Relaxed structures: Immm Nb3B4(001) on P63/mcm Y5Ge3(10-10)

10 cells of Nb3B4(001) on 2 of Y5Ge3(10-10), with [100] along [0001]; the film is strained by +2.8% and +2.1% in the plane and −1.0% along its normal. The learned potential PET-MAD placed the film on the substrate, for up to three pairs of terminations. DFT then relaxed up to 6 Å on each side of the interface, with the rest of the substrate held and the rest of the film rigid, and the same atoms of each slab alone.

The interface (80 B, 24 Ge, 60 Nb and 40 Y atoms), relaxed in r2SCAN+rVV10:
204
Lattice="6.4154 0 0 0 16.9468 0 0 0 40.32" pbc="T T F"
Y 1.588 2.394 6.669
Y 4.815 6.081 6.673
Y 1.588 10.867 6.669
Y 4.815 14.554 6.673
Ge 4.81 3.244 6.877
Ge 1.603 5.221 6.882
Ge 4.81 11.718 6.877
Ge 1.603 13.694 6.882
Y 4.808 1.028 8.507
Y 1.602 7.441 8.512
Y 4.808 9.502 8.507
Y 1.602 15.914 8.512
Y 0.001 4.231 9.23
Y 3.21 4.238 9.226
Y 0.001 12.705 9.23
Y 3.21 12.711 9.226
Ge 1.612 1.65 9.522
Ge 4.816 6.821 9.524
Ge 1.612 10.124 9.522
Ge 4.816 15.295 9.524
Ge 4.813 2.555 11.2
Ge 1.607 5.917 11.201
Ge 4.813 11.028 11.2
Ge 1.607 14.39 11.201
Y 0 0 11.624
Y 3.208 0 11.624
Y 0 8.473 11.624
Y 3.208 8.473 11.624
Y 1.604 3.208 12.287
Y 4.811 5.266 12.287
Y 1.604 11.681 12.287
Y 4.811 13.739 12.287
Ge 1.604 0.904 14.07
Y 4.811 2.179 14.07
Y 1.604 6.295 14.07
Ge 4.811 7.57 14.07
Ge 1.604 9.377 14.07
Y 4.811 10.652 14.07
Y 1.604 14.768 14.07
Ge 4.811 16.043 14.07
Y 4.913 5.183 15.832
Y 1.706 11.764 15.833
Y 1.762 3.237 15.976
Y 4.969 13.709 15.976
Y 3.152 8.262 16.393
Y 6.36 8.684 16.393
Y 6.412 0.24 16.507
Y 3.205 16.707 16.506
Ge 4.577 2.543 16.974
Ge 1.361 5.976 16.989
Ge 4.569 10.971 16.99
Ge 1.369 14.404 16.974
Ge 5.006 6.75 18.202
Ge 1.797 10.196 18.202
Y 0.005 4.35 19.193
Y 3.213 12.596 19.193
Y 3.174 5.078 19.393
Y 6.381 11.868 19.393
Y 3.356 1.582 19.496
Y 0.148 15.363 19.496
Y 0.641 8.042 19.575
Y 3.848 8.904 19.575
Ge 0.181 1.534 20.134
Ge 3.389 15.412 20.134
Nb 5.011 6.722 21.629
Nb 1.803 10.224 21.629
Nb 1.754 3.325 21.685
Nb 4.973 3.322 21.689
Nb 1.816 6.734 21.722
Nb 5.024 10.211 21.722
Nb 1.765 13.624 21.689
Nb 4.961 13.62 21.685
Nb 1.764 -0.001 21.76
Nb 4.972 0 21.76
B 3.384 5.029 22.329
B 0.206 8.47 22.336
B 3.414 8.475 22.336
B 0.177 11.916 22.329
B 3.365 1.682 22.402
B 0.17 5.043 22.354
B 3.377 11.903 22.354
B 0.157 15.263 22.402
B 0.158 1.676 22.494
B 3.366 15.269 22.494
B 1.774 5.051 23.307
B 4.986 5.069 23.291
B 1.798 8.494 23.28
B 5.005 8.451 23.28
B 1.778 11.877 23.291
B 4.982 11.894 23.307
B 1.775 1.694 23.362
B 4.967 1.694 23.367
B 1.76 15.252 23.367
B 4.982 15.252 23.362
Nb 3.375 3.383 24.235
Nb 0.181 6.761 24.222
Nb 3.393 6.772 24.212
Nb 0.186 10.173 24.212
Nb 3.389 10.184 24.221
Nb 0.168 13.562 24.235
Nb 3.372 0.011 24.266
Nb 0.165 3.398 24.251
Nb 3.372 13.547 24.251
Nb 0.165 16.934 24.266
B 1.772 1.698 25.148
B 4.977 1.699 25.148
B 1.778 5.084 25.12
B 4.984 5.082 25.118
B 1.785 8.473 25.105
B 4.992 8.472 25.105
B 1.776 11.863 25.118
B 4.986 11.861 25.12
B 1.769 15.247 25.148
B 4.98 15.248 25.148
B 0.17 1.697 26.1
B 3.378 1.7 26.107
B 0.172 5.087 26.082
B 3.381 5.084 26.078
B 0.176 8.472 26.066
B 3.384 8.473 26.066
B 0.173 11.861 26.078
B 3.38 11.859 26.082
B 0.17 15.245 26.107
B 3.378 15.248 26.1
Nb 1.776 -0.001 26.806
Nb 4.984 -0.001 26.806
Nb 1.776 3.389 26.806
Nb 4.984 3.389 26.806
Nb 1.776 6.778 26.806
Nb 4.984 6.778 26.806
Nb 1.776 10.167 26.806
Nb 4.984 10.167 26.806
Nb 1.776 13.557 26.806
Nb 4.984 13.557 26.806
Nb 0.172 1.694 28.631
Nb 3.38 1.694 28.631
Nb 0.172 5.083 28.631
Nb 3.38 5.083 28.631
Nb 0.172 8.473 28.631
Nb 3.38 8.473 28.631
Nb 0.172 11.862 28.631
Nb 3.38 11.862 28.631
Nb 0.172 15.251 28.631
Nb 3.38 15.251 28.631
B 1.775 -0.001 29.338
B 4.983 -0.001 29.338
B 1.775 3.389 29.338
B 4.983 3.389 29.338
B 1.775 6.778 29.338
B 4.983 6.778 29.338
B 1.775 10.167 29.338
B 4.983 10.167 29.338
B 1.775 13.557 29.338
B 4.983 13.557 29.338
B 0.17 3.387 30.29
B 3.377 3.387 30.29
B 0.17 6.777 30.29
B 3.377 6.777 30.29
B 0.17 10.166 30.29
B 3.377 10.166 30.29
B 0.17 13.555 30.29
B 3.377 13.555 30.29
B 0.17 16.945 30.29
B 3.377 16.945 30.29
Nb 1.774 1.692 31.193
Nb 4.981 1.692 31.193
Nb 1.774 5.082 31.193
Nb 4.981 5.082 31.193
Nb 1.774 8.471 31.193
Nb 4.981 8.471 31.193
Nb 1.774 11.86 31.193
Nb 4.981 11.86 31.193
Nb 1.774 15.25 31.193
Nb 4.981 15.25 31.193
B 0.17 3.387 32.073
B 3.378 3.387 32.073
B 0.17 6.776 32.073
B 3.378 6.776 32.073
B 0.17 10.165 32.073
B 3.378 10.165 32.073
B 0.17 13.555 32.073
B 3.378 13.555 32.073
B 0.17 16.944 32.073
B 3.378 16.944 32.073
B 1.775 3.385 33.007
B 4.983 3.385 33.007
B 1.775 6.774 33.007
B 4.983 6.774 33.007
B 1.775 10.163 33.007
B 4.983 10.163 33.007
B 1.775 13.553 33.007
B 4.983 13.553 33.007
B 1.775 16.942 33.007
B 4.983 16.942 33.007
Nb 0.171 1.693 33.684
Nb 3.379 1.693 33.684
Nb 0.171 5.082 33.684
Nb 3.379 5.082 33.684
Nb 0.171 8.472 33.684
Nb 3.379 8.472 33.684
Nb 0.171 11.861 33.684
Nb 3.379 11.861 33.684
Nb 0.171 15.25 33.684
Nb 3.379 15.25 33.684

The strained slab of Immm Nb3B4(001) alone (80 B and 60 Nb atoms), relaxed in r2SCAN+rVV10:
140
Lattice="6.4154 0 0 0 16.9468 0 0 0 25.6" pbc="T T F"
Nb 1.771 0 6.815
Nb 4.98 0 6.814
Nb 1.771 3.389 6.815
Nb 4.979 3.39 6.815
Nb 1.772 6.779 6.815
Nb 4.979 6.779 6.815
Nb 1.772 10.168 6.815
Nb 4.979 10.168 6.814
Nb 1.772 13.557 6.815
Nb 4.979 13.558 6.815
B 0.168 1.695 7.477
B 3.375 1.695 7.477
B 0.168 5.084 7.477
B 3.375 5.084 7.477
B 0.168 8.473 7.477
B 3.375 8.473 7.477
B 0.168 11.863 7.477
B 3.375 11.863 7.477
B 0.168 15.252 7.477
B 3.375 15.252 7.477
B 1.772 1.695 8.389
B 4.979 1.695 8.388
B 1.772 5.084 8.389
B 4.979 5.084 8.389
B 1.772 8.473 8.388
B 4.979 8.473 8.388
B 1.772 11.863 8.389
B 4.979 11.863 8.389
B 1.772 15.252 8.389
B 4.979 15.252 8.389
Nb 0.168 0 9.316
Nb 3.375 0 9.316
Nb 0.168 3.389 9.316
Nb 3.375 3.389 9.316
Nb 0.168 6.779 9.316
Nb 3.375 6.779 9.316
Nb 0.168 10.168 9.316
Nb 3.375 10.168 9.316
Nb 0.168 13.557 9.316
Nb 3.375 13.557 9.316
B 1.771 1.695 10.213
B 4.979 1.695 10.213
B 1.771 5.084 10.213
B 4.979 5.084 10.213
B 1.771 8.473 10.213
B 4.979 8.473 10.213
B 1.771 11.863 10.213
B 4.979 11.863 10.213
B 1.771 15.252 10.213
B 4.979 15.252 10.213
B 0.168 1.695 11.167
B 3.375 1.695 11.167
B 0.168 5.084 11.168
B 3.375 5.084 11.167
B 0.168 8.473 11.167
B 3.375 8.473 11.167
B 0.168 11.863 11.167
B 3.375 11.863 11.167
B 0.168 15.252 11.167
B 3.375 15.252 11.167
Nb 1.772 0 11.888
Nb 4.979 0 11.888
Nb 1.772 3.389 11.888
Nb 4.979 3.389 11.888
Nb 1.772 6.779 11.888
Nb 4.979 6.779 11.888
Nb 1.772 10.168 11.888
Nb 4.979 10.168 11.888
Nb 1.772 13.557 11.888
Nb 4.979 13.557 11.888
Nb 0.168 1.695 13.712
Nb 3.375 1.695 13.712
Nb 0.168 5.084 13.712
Nb 3.375 5.084 13.712
Nb 0.168 8.473 13.712
Nb 3.375 8.473 13.712
Nb 0.168 11.863 13.712
Nb 3.375 11.863 13.712
Nb 0.168 15.252 13.712
Nb 3.375 15.252 13.712
B 1.77 0 14.419
B 4.978 0 14.419
B 1.77 3.389 14.419
B 4.978 3.389 14.419
B 1.77 6.779 14.419
B 4.978 6.779 14.419
B 1.77 10.168 14.419
B 4.978 10.168 14.419
B 1.77 13.557 14.419
B 4.978 13.557 14.419
B 0.165 -0.001 15.372
B 3.373 -0.001 15.372
B 0.165 3.388 15.372
B 3.373 3.388 15.372
B 0.165 6.777 15.372
B 3.373 6.777 15.372
B 0.165 10.167 15.372
B 3.373 10.167 15.372
B 0.165 13.556 15.372
B 3.373 13.556 15.372
Nb 1.769 1.693 16.274
Nb 4.977 1.693 16.274
Nb 1.769 5.082 16.274
Nb 4.977 5.082 16.274
Nb 1.769 8.472 16.274
Nb 4.977 8.472 16.274
Nb 1.769 11.861 16.274
Nb 4.977 11.861 16.274
Nb 1.769 15.25 16.274
Nb 4.977 15.25 16.274
B 0.166 3.387 17.154
B 3.373 3.387 17.154
B 0.166 6.777 17.154
B 3.373 6.777 17.154
B 0.166 10.166 17.154
B 3.373 10.166 17.154
B 0.166 13.555 17.154
B 3.373 13.555 17.154
B 0.166 16.945 17.154
B 3.373 16.945 17.154
B 1.77 3.385 18.089
B 4.978 3.385 18.089
B 1.77 6.775 18.089
B 4.978 6.775 18.089
B 1.77 10.164 18.089
B 4.978 10.164 18.089
B 1.77 13.553 18.089
B 4.978 13.553 18.089
B 1.77 16.943 18.089
B 4.978 16.943 18.089
Nb 0.167 1.694 18.766
Nb 3.374 1.694 18.766
Nb 0.167 5.083 18.766
Nb 3.374 5.083 18.766
Nb 0.167 8.472 18.766
Nb 3.374 8.472 18.766
Nb 0.167 11.862 18.766
Nb 3.374 11.862 18.766
Nb 0.167 15.251 18.766
Nb 3.374 15.251 18.766

The interface (80 B, 24 Ge, 60 Nb and 40 Y atoms), relaxed in r2SCAN+rVV10:
204
Lattice="6.4154 0 0 0 16.9468 0 0 0 40.32" pbc="T T F"
Y 4.81 1.106 6.898
Y 1.603 7.368 6.897
Y 4.81 9.579 6.898
Y 1.603 15.841 6.897
Y 0.002 4.241 7.483
Y 3.214 4.233 7.474
Y 0.002 12.714 7.483
Y 3.214 12.706 7.474
Ge 1.611 1.63 7.722
Ge 4.812 6.837 7.726
Ge 1.611 10.104 7.722
Ge 4.812 15.31 7.726
Ge 4.815 2.569 9.434
Ge 1.613 5.903 9.435
Ge 4.815 11.042 9.434
Ge 1.613 14.376 9.435
Y 0.001 -0.001 9.86
Y 3.21 0.003 9.859
Y 0.001 8.472 9.86
Y 3.21 8.476 9.859
Y 1.602 3.213 10.529
Y 4.809 5.261 10.528
Y 1.602 11.687 10.529
Y 4.809 13.735 10.528
Ge 1.604 0.904 12.3
Y 4.811 2.179 12.3
Y 1.604 6.295 12.3
Ge 4.811 7.57 12.3
Ge 1.604 9.377 12.3
Y 4.811 10.652 12.3
Y 1.604 14.768 12.3
Ge 4.811 16.043 12.3
Y 1.604 3.208 14.082
Y 4.811 5.266 14.082
Y 1.604 11.681 14.082
Y 4.811 13.739 14.082
Y 0 0 14.746
Y 3.208 0 14.746
Y 0 8.473 14.746
Y 3.208 8.473 14.746
Ge 4.809 11.043 15.122
Ge 1.603 14.376 15.123
Ge 4.808 2.581 15.241
Ge 1.601 5.893 15.245
Ge 1.605 1.691 16.636
Ge 4.811 6.781 16.637
Ge 1.602 10.077 16.702
Ge 4.81 15.342 16.703
Y 3.204 12.709 17.045
Y 6.413 12.71 17.043
Y 3.203 4.236 17.344
Y 6.41 4.231 17.343
Y 4.807 9.535 17.664
Y 1.6 15.885 17.665
Y 4.802 1.006 18.707
Y 1.596 7.461 18.685
Y 1.596 10.942 19.417
Y 4.804 14.475 19.417
Y 1.595 1.281 19.454
Y 4.803 7.193 19.454
Ge 4.804 4.105 19.834
Ge 1.596 4.369 19.833
Ge 4.804 11.367 19.762
Ge 1.596 14.05 19.76
Nb 3.226 9.293 21.401
Nb 6.378 9.293 21.401
Nb 0.02 16.125 21.401
Nb 3.17 16.125 21.4
Nb 3.219 2.597 21.471
Nb 6.386 2.597 21.471
Nb 0.012 5.876 21.471
Nb 3.178 5.876 21.471
Nb 3.199 12.709 21.513
Nb 6.407 12.709 21.513
B 1.595 0.865 22.139
B 4.803 0.852 22.129
B 1.595 7.62 22.132
B 4.802 7.607 22.14
B 1.595 10.979 22.156
B 4.803 10.992 22.235
B 1.595 14.426 22.235
B 4.803 14.439 22.156
B 1.595 4.222 22.26
B 4.802 4.25 22.26
B 3.206 0.848 23.074
B 6.398 0.848 23.074
B 3.198 4.236 23.136
B 6.406 4.236 23.136
B 3.191 7.624 23.074
B 6.414 7.624 23.074
B 3.198 10.979 23.097
B 6.407 10.979 23.097
B 3.199 14.439 23.097
B 6.406 14.439 23.097
Nb 1.595 2.521 24.009
Nb 4.802 2.532 24.016
Nb 1.595 5.94 24.016
Nb 4.802 5.951 24.009
Nb 1.594 9.306 23.994
Nb 4.802 9.289 24.002
Nb 1.595 12.688 24.019
Nb 4.802 12.731 24.018
Nb 1.595 16.13 24.002
Nb 4.802 16.112 23.994
B 3.202 0.846 24.897
B 6.402 0.846 24.897
B 3.198 4.236 24.919
B 6.406 4.236 24.919
B 3.195 7.626 24.898
B 6.409 7.626 24.898
B 3.2 11.005 24.902
B 6.405 11.005 24.902
B 3.197 14.413 24.902
B 6.407 14.413 24.902
B 1.595 0.846 25.862
B 4.802 0.844 25.858
B 1.594 4.236 25.869
B 4.802 4.236 25.869
B 1.594 7.628 25.859
B 4.802 7.626 25.862
B 1.594 11.007 25.862
B 4.802 11.011 25.853
B 1.595 14.408 25.853
B 4.802 14.412 25.862
Nb 3.198 2.541 26.582
Nb 6.406 2.541 26.582
Nb 3.198 5.931 26.582
Nb 6.406 5.931 26.582
Nb 3.198 9.32 26.582
Nb 6.406 9.32 26.582
Nb 3.198 12.709 26.582
Nb 6.406 12.709 26.582
Nb 3.198 16.099 26.582
Nb 6.406 16.099 26.582
Nb 1.595 0.847 28.407
Nb 4.802 0.847 28.407
Nb 1.595 4.236 28.407
Nb 4.802 4.236 28.407
Nb 1.595 7.625 28.407
Nb 4.802 7.625 28.407
Nb 1.595 11.015 28.407
Nb 4.802 11.015 28.407
Nb 1.595 14.404 28.407
Nb 4.802 14.404 28.407
B 3.197 2.541 29.114
B 6.405 2.541 29.114
B 3.197 5.931 29.114
B 6.405 5.931 29.114
B 3.197 9.32 29.114
B 6.405 9.32 29.114
B 3.197 12.709 29.114
B 6.405 12.709 29.114
B 3.197 16.099 29.114
B 6.405 16.099 29.114
B 1.592 2.54 30.067
B 4.8 2.54 30.067
B 1.592 5.929 30.067
B 4.8 5.929 30.067
B 1.592 9.319 30.067
B 4.8 9.319 30.067
B 1.592 12.708 30.067
B 4.8 12.708 30.067
B 1.592 16.097 30.067
B 4.8 16.097 30.067
Nb 3.196 0.845 30.969
Nb 6.404 0.845 30.969
Nb 3.196 4.234 30.969
Nb 6.404 4.234 30.969
Nb 3.196 7.624 30.969
Nb 6.404 7.624 30.969
Nb 3.196 11.013 30.969
Nb 6.404 11.013 30.969
Nb 3.196 14.402 30.969
Nb 6.404 14.402 30.969
B 1.593 2.539 31.849
B 4.8 2.539 31.849
B 1.593 5.928 31.849
B 4.8 5.928 31.849
B 1.593 9.318 31.849
B 4.8 9.318 31.849
B 1.593 12.707 31.849
B 4.8 12.707 31.849
B 1.593 16.097 31.849
B 4.8 16.097 31.849
B 3.197 2.537 32.784
B 6.405 2.537 32.784
B 3.197 5.927 32.784
B 6.405 5.927 32.784
B 3.197 9.316 32.784
B 6.405 9.316 32.784
B 3.197 12.705 32.784
B 6.405 12.705 32.784
B 3.197 16.095 32.784
B 6.405 16.095 32.784
Nb 1.593 0.846 33.461
Nb 4.801 0.846 33.461
Nb 1.593 4.235 33.461
Nb 4.801 4.235 33.461
Nb 1.593 7.624 33.461
Nb 4.801 7.624 33.461
Nb 1.593 11.014 33.461
Nb 4.801 11.014 33.461
Nb 1.593 14.403 33.461
Nb 4.801 14.403 33.461

The interface (80 B, 24 Ge, 60 Nb and 40 Y atoms), relaxed in r2SCAN+rVV10:
204
Lattice="6.4154 0 0 0 16.9468 0 0 0 40.32" pbc="T T F"
Ge 4.82 2.413 6.694
Ge 1.617 6.055 6.696
Ge 4.82 10.887 6.694
Ge 1.617 14.528 6.696
Y 3.206 0.006 7.094
Y 3.206 8.479 7.094
Y 6.414 8.466 7.095
Y 6.414 16.939 7.095
Y 1.584 3.263 7.519
Y 4.79 5.208 7.518
Y 1.584 11.736 7.519
Y 4.79 13.682 7.518
Ge 1.603 0.961 9.486
Y 4.806 2.175 9.507
Y 1.598 6.294 9.507
Ge 4.808 7.51 9.485
Ge 1.603 9.434 9.486
Y 4.806 10.648 9.507
Y 1.598 14.767 9.507
Ge 4.808 15.983 9.485
Y 1.599 3.218 11.261
Y 4.81 5.255 11.259
Y 1.599 11.691 11.261
Y 4.81 13.729 11.259
Y 0 0 11.929
Y 3.208 0 11.929
Y 0 8.473 11.929
Y 3.208 8.473 11.929
Ge 4.811 2.57 12.369
Ge 1.604 5.903 12.369
Ge 4.811 11.044 12.369
Ge 1.604 14.377 12.369
Ge 1.604 1.667 13.935
Ge 4.811 6.807 13.935
Ge 1.604 10.14 13.935
Ge 4.811 15.28 13.935
Y 0 4.237 14.375
Y 3.208 4.237 14.375
Y 0 12.71 14.375
Y 3.208 12.71 14.375
Y 4.833 1.051 15.024
Y 1.617 15.893 15.014
Y 1.55 7.447 15.1
Y 4.756 9.498 15.1
Y 1.633 2.049 16.692
Ge 1.596 13.639 16.747
Y 4.834 14.899 16.692
Ge 4.82 3.305 16.755
Ge 1.754 5.183 16.832
Ge 4.962 11.765 16.828
Y 4.651 6.432 16.929
Y 1.434 10.511 16.923
Y 4.598 0.994 18.734
Y 1.385 15.951 18.709
Y 0.263 4.017 19.034
Y 3.44 12.913 19.005
Y 1.281 7.216 19.188
Y 4.491 9.738 19.183
Ge 1.562 1.647 19.41
Y 3.553 3.98 19.377
Y 0.324 12.98 19.373
Ge 4.733 15.286 19.414
Ge 4.276 6.84 20.002
Ge 1.076 10.129 19.995
Nb 5.838 1.771 21.597
Nb 2.628 15.195 21.591
Nb 2.592 1.731 21.697
Nb 2.529 5.202 21.726
Nb 5.759 5.189 21.709
Nb 2.575 8.497 21.729
Nb 5.784 8.472 21.729
Nb 2.552 11.78 21.71
Nb 5.736 11.764 21.728
Nb 5.8 15.243 21.693
B 4.168 3.443 22.348
B 0.958 13.526 22.346
B 4.196 0.039 22.387
B 0.961 3.463 22.399
B 0.959 6.834 22.412
B 4.167 10.134 22.414
B 4.167 13.506 22.402
B 0.989 16.932 22.39
B 4.166 6.832 22.494
B 0.959 10.137 22.495
B 5.795 0.039 23.274
B 2.567 3.443 23.313
B 5.771 3.421 23.288
B 2.562 13.549 23.288
B 5.774 13.528 23.31
B 2.587 16.929 23.273
B 2.564 6.813 23.367
B 5.779 6.803 23.362
B 2.571 10.166 23.363
B 5.772 10.156 23.367
Nb 0.966 1.712 24.21
Nb 4.179 1.724 24.219
Nb 0.964 11.881 24.25
Nb 0.971 15.245 24.217
Nb 4.173 15.257 24.208
Nb 0.961 5.103 24.252
Nb 4.173 5.089 24.25
Nb 0.968 8.475 24.271
Nb 4.175 8.493 24.272
Nb 4.169 11.866 24.253
B 2.575 0.008 25.111
B 5.783 0.013 25.111
B 2.572 3.404 25.128
B 5.778 3.399 25.122
B 2.57 13.57 25.122
B 5.78 13.566 25.128
B 2.567 6.79 25.156
B 5.777 6.792 25.154
B 2.569 10.177 25.154
B 5.775 10.178 25.156
B 0.968 0.009 26.064
B 4.176 0.012 26.065
B 0.966 3.396 26.081
B 4.175 3.399 26.087
B 0.966 6.788 26.112
B 4.175 6.787 26.106
B 0.967 10.181 26.106
B 4.173 10.181 26.113
B 0.967 13.57 26.087
B 4.174 13.574 26.081
Nb 2.571 1.706 26.812
Nb 5.779 1.706 26.812
Nb 2.571 5.095 26.812
Nb 5.779 5.095 26.812
Nb 2.571 8.484 26.812
Nb 5.779 8.484 26.812
Nb 2.571 11.874 26.812
Nb 5.779 11.874 26.812
Nb 2.571 15.263 26.812
Nb 5.779 15.263 26.812
Nb 0.967 0.011 28.636
Nb 4.175 0.011 28.636
Nb 0.967 3.401 28.636
Nb 4.175 3.401 28.636
Nb 0.967 6.79 28.636
Nb 4.175 6.79 28.636
Nb 0.967 10.179 28.636
Nb 4.175 10.179 28.636
Nb 0.967 13.569 28.636
Nb 4.175 13.569 28.636
B 2.57 1.706 29.344
B 5.778 1.706 29.344
B 2.57 5.095 29.344
B 5.778 5.095 29.344
B 2.57 8.484 29.344
B 5.778 8.484 29.344
B 2.57 11.874 29.344
B 5.778 11.874 29.344
B 2.57 15.263 29.344
B 5.778 15.263 29.344
B 0.965 1.704 30.296
B 4.172 1.704 30.296
B 0.965 5.094 30.296
B 4.172 5.094 30.296
B 0.965 8.483 30.296
B 4.172 8.483 30.296
B 0.965 11.873 30.296
B 4.172 11.873 30.296
B 0.965 15.262 30.296
B 4.172 15.262 30.296
Nb 2.569 0.009 31.198
Nb 5.776 0.009 31.198
Nb 2.569 3.399 31.198
Nb 5.776 3.399 31.198
Nb 2.569 6.788 31.198
Nb 5.776 6.788 31.198
Nb 2.569 10.177 31.198
Nb 5.776 10.177 31.198
Nb 2.569 13.567 31.198
Nb 5.776 13.567 31.198
B 0.965 1.704 32.078
B 4.173 1.704 32.078
B 0.965 5.093 32.078
B 4.173 5.093 32.078
B 0.965 8.482 32.078
B 4.173 8.482 32.078
B 0.965 11.872 32.078
B 4.173 11.872 32.078
B 0.965 15.261 32.078
B 4.173 15.261 32.078
B 2.57 1.702 33.013
B 5.778 1.702 33.013
B 2.57 5.091 33.013
B 5.778 5.091 33.013
B 2.57 8.48 33.013
B 5.778 8.48 33.013
B 2.57 11.87 33.013
B 5.778 11.87 33.013
B 2.57 15.259 33.013
B 5.778 15.259 33.013
Nb 0.966 0.01 33.69
Nb 4.174 0.01 33.69
Nb 0.966 3.399 33.69
Nb 4.174 3.399 33.69
Nb 0.966 6.789 33.69
Nb 4.174 6.789 33.69
Nb 0.966 10.178 33.69
Nb 4.174 10.178 33.69
Nb 0.966 13.568 33.69
Nb 4.174 13.568 33.69
